Relaxed surfaces of Ta6Ni7 (R-3m)

Miller indices refer to the conventional cell with roughly a = 4.9 Å, c = 26.6 Å. A slab's termination, or an adsorbate's site, needn't be the most stable one. Unless it was free, the lattice is the bulk crystal's, which may come from another functional.

A (0001) slab (14 Ni and 12 Ta atoms, net moment 0.2 μB), relaxed in r2SCAN with the first 12 atoms held:
26
Lattice="4.8259 0 0 -2.4129 4.1793 0 0 0 30.7552" pbc="T T F"
Ni 0 1.398 12.238
Ni -1.202 3.48 12.238
Ni 1.202 3.48 12.238
Ta 2.413 1.393 13.962
Ni 0 2.786 14.239
Ta 0 0 14.515
Ni -1.202 2.092 16.24
Ni 1.202 2.092 16.24
Ni 0 4.175 16.24
Ta 0 0 17.321
Ta 2.413 1.393 18.585
Ta 0 2.786 18.682
Ni 0 1.394 7.649
Ni -1.206 3.482 7.649
Ni 1.206 3.482 7.649
Ta 2.413 1.393 8.469
Ta 0 0 9.917
Ta 0 2.786 9.857
Ta 2.413 1.393 11.141
Ta 0 0 19.918
Ni 2.413 0.003 21.062
Ni 1.209 2.088 21.062
Ni 3.616 2.088 21.062
Ta 0 0 22.601
Ni 2.413 1.393 23.101
Ta 0 2.786 23.228

A (10-14) slab (42 Ni and 36 Ta atoms), relaxed in r2SCAN:
78
Lattice="4.8259 0 0 0 20.8147 0 0 0 24.6089" pbc="T T F"
Ni 0 3.311 7.586
Ni 0 13.718 7.586
Ta 0 0.525 7.793
Ta 0 6.203 7.778
Ta 0 10.932 7.793
Ta 0 16.611 7.778
Ta 2.413 2.707 8.131
Ta 2.413 13.114 8.131
Ni 1.231 8.704 8.368
Ni 3.595 8.704 8.368
Ni 1.231 19.111 8.368
Ni 3.595 19.111 8.368
Ni 2.413 6.652 8.695
Ni 2.413 17.059 8.695
Ni 1.207 4.633 9.266
Ni 3.619 4.633 9.266
Ni 1.207 15.04 9.266
Ni 3.619 15.04 9.266
Ta 2.413 0.433 9.433
Ta 2.413 10.84 9.433
Ta 0 2.238 9.905
Ta 0 12.646 9.905
Ni 0 9.873 10.053
Ni 0 20.28 10.053
Ta 0 7.221 10.173
Ta 0 17.628 10.173
Ni 2.413 5.77 11.023
Ta 2.413 8.499 10.951
Ni 2.413 16.177 11.023
Ta 2.413 18.907 10.951
Ta 2.413 2.919 11.168
Ta 2.413 13.326 11.168
Ta 0 4.847 11.622
Ta 0 15.254 11.622
Ni 1.209 0.592 11.822
Ni 3.617 0.592 11.822
Ni 1.209 11 11.822
Ni 3.617 11 11.822
Ni 0 8.951 12.304
Ni 0 19.358 12.304
Ni 1.209 6.902 12.787
Ni 3.617 6.902 12.787
Ni 1.209 17.309 12.787
Ni 3.617 17.309 12.787
Ta 0 2.647 12.987
Ta 0 13.055 12.987
Ta 2.413 4.576 13.441
Ta 2.413 14.983 13.441
Ni 2.413 1.725 13.586
Ni 2.413 12.132 13.586
Ta 2.413 9.403 13.658
Ta 2.413 19.81 13.658
Ta 0 0.273 14.436
Ta 0 10.681 14.436
Ni 0 8.029 14.556
Ni 0 18.436 14.556
Ta 0 5.256 14.704
Ta 0 15.664 14.704
Ta 2.413 7.062 15.176
Ta 2.413 17.469 15.176
Ni 1.207 2.861 15.343
Ni 3.619 2.861 15.343
Ni 1.207 13.269 15.343
Ni 3.619 13.269 15.343
Ni 2.413 0.843 15.914
Ni 2.413 11.25 15.914
Ni 1.231 9.198 16.24
Ni 3.595 9.198 16.24
Ni 1.231 19.605 16.24
Ni 3.595 19.605 16.24
Ta 2.413 4.787 16.478
Ta 2.413 15.195 16.478
Ta 0 1.291 16.831
Ta 0 6.969 16.816
Ta 0 11.698 16.831
Ta 0 17.377 16.816
Ni 0 4.184 17.023
Ni 0 14.591 17.023

A (10-11) slab (42 Ni and 36 Ta atoms), relaxed in r2SCAN with the first 26 atoms held:
78
Lattice="4.8259 0 0 0 17.7991 0 0 0 26.5597" pbc="T T F"
Ta 0 5.697 11.578
Ta 2.413 14.597 11.578
Ni 1.21 8.123 11.901
Ni 3.615 8.123 11.901
Ni 1.202 17.022 11.901
Ni 3.623 17.022 11.901
Ni 0 1.308 12.273
Ni 2.413 10.208 12.273
Ni 1.202 3.394 12.646
Ni 3.623 3.394 12.646
Ni 1.21 12.293 12.646
Ni 3.615 12.293 12.646
Ta 2.413 5.819 12.969
Ta 0 14.719 12.969
Ta 2.413 1.253 13.693
Ta 0 10.153 13.693
Ni 2.413 8.449 13.958
Ni 0 17.348 13.958
Ta 0 7.382 14.132
Ta 2.413 16.282 14.132
Ta 0 4.788 14.543
Ta 2.413 13.688 14.543
Ni 2.413 3.722 14.717
Ni 0 12.621 14.717
Ta 0 2.018 14.982
Ta 2.413 10.917 14.982
Ta 2.413 5.013 7.616
Ta 0 13.913 7.616
Ni 1.219 7.352 7.878
Ni 3.606 7.352 7.878
Ni 1.194 16.252 7.878
Ni 3.632 16.252 7.878
Ni 2.413 0.67 8.268
Ni 0 9.569 8.268
Ni 1.237 2.791 8.534
Ni 3.589 2.791 8.534
Ni 1.176 11.691 8.534
Ni 3.65 11.691 8.534
Ta 0 5.168 8.841
Ta 2.413 14.068 8.841
Ta 0 0.61 9.26
Ta 2.413 9.51 9.26
Ni 0 7.795 9.863
Ni 2.413 16.695 9.863
Ta 2.413 6.757 10.019
Ta 0 15.657 10.019
Ta 2.413 4.14 10.414
Ta 0 13.04 10.414
Ni 0 3.034 10.582
Ni 2.413 11.933 10.582
Ta 2.413 1.35 10.783
Ta 0 10.25 10.783
Ta 2.413 6.344 15.752
Ta 0 15.244 15.752
Ni 1.206 8.734 16.074
Ni 3.619 8.734 16.074
Ni 1.206 17.633 16.074
Ni 3.619 17.633 16.074
Ni 2.413 1.938 16.35
Ni 0 10.837 16.35
Ni 1.208 4.068 16.784
Ni 3.618 4.068 16.784
Ni 1.205 12.967 16.784
Ni 3.621 12.967 16.784
Ta 0 6.479 17.281
Ta 2.413 15.378 17.281
Ta 0 1.885 17.717
Ta 2.413 10.785 17.717
Ni 2.413 0.295 18.127
Ni 0 9.194 18.127
Ta 2.413 8.001 18.214
Ta 0 16.9 18.214
Ta 2.413 5.397 18.637
Ta 0 14.297 18.637
Ta 2.413 2.702 18.81
Ta 0 11.602 18.81
Ni 0 4.206 18.871
Ni 2.413 13.106 18.871

A (01-12) slab (42 Ni and 36 Ta atoms), relaxed in r2SCAN:
78
Lattice="4.8259 0 0 0 18.4417 0 0 0 25.5532" pbc="T T F"
Ta 0 5.254 7.583
Ta 0 14.475 7.583
Ni 1.24 7.537 7.67
Ni 3.586 7.537 7.67
Ni 1.24 16.758 7.67
Ni 3.586 16.758 7.67
Ta 2.413 0.714 7.793
Ta 2.413 9.935 7.793
Ni 0 2.494 8.031
Ni 0 11.715 8.031
Ta 2.413 3.403 8.39
Ta 2.413 12.624 8.39
Ni 0 0.065 8.708
Ni 0 9.286 8.708
Ta 2.413 5.843 9.205
Ta 2.413 15.063 9.205
Ni 0 6.925 9.587
Ni 0 16.146 9.587
Ni 1.211 1.723 10.013
Ni 3.615 1.723 10.013
Ni 1.211 10.944 10.013
Ni 3.615 10.944 10.013
Ta 0 4.22 10.085
Ta 2.413 8.503 10.069
Ta 0 13.44 10.085
Ta 2.413 17.724 10.069
Ta 2.413 3.726 11.431
Ta 2.413 12.946 11.431
Ni 1.21 6.249 11.543
Ni 3.616 6.249 11.543
Ta 0 8.684 11.529
Ni 1.21 15.47 11.543
Ni 3.616 15.47 11.543
Ta 0 17.904 11.529
Ni 2.413 1.08 12.029
Ni 2.413 10.301 12.029
Ta 0 2.107 12.381
Ta 0 11.328 12.381
Ni 2.413 7.958 12.777
Ni 2.413 17.179 12.777
Ta 0 4.588 13.172
Ta 0 13.809 13.172
Ni 2.413 5.615 13.524
Ni 2.413 14.836 13.524
Ni 1.21 0.446 14.011
Ni 3.616 0.446 14.011
Ta 0 7.233 14.024
Ni 1.21 9.667 14.011
Ni 3.616 9.667 14.011
Ta 0 16.453 14.024
Ta 2.413 2.97 14.123
Ta 2.413 12.191 14.123
Ta 0 2.476 15.468
Ni 1.211 4.972 15.54
Ni 3.615 4.972 15.54
Ta 2.413 7.413 15.484
Ta 0 11.697 15.468
Ni 1.211 14.193 15.54
Ni 3.615 14.193 15.54
Ta 2.413 16.634 15.484
Ni 0 8.991 15.967
Ni 0 18.212 15.967
Ta 2.413 0.853 16.348
Ta 2.413 10.073 16.348
Ni 0 6.63 16.845
Ni 0 15.851 16.845
Ta 2.413 3.292 17.163
Ta 2.413 12.513 17.163
Ni 0 4.201 17.522
Ni 0 13.422 17.522
Ta 2.413 5.981 17.76
Ta 2.413 15.202 17.76
Ni 1.24 8.379 17.883
Ni 3.586 8.379 17.883
Ni 1.24 17.6 17.883
Ni 3.586 17.6 17.883
Ta 0 1.441 17.97
Ta 0 10.662 17.97
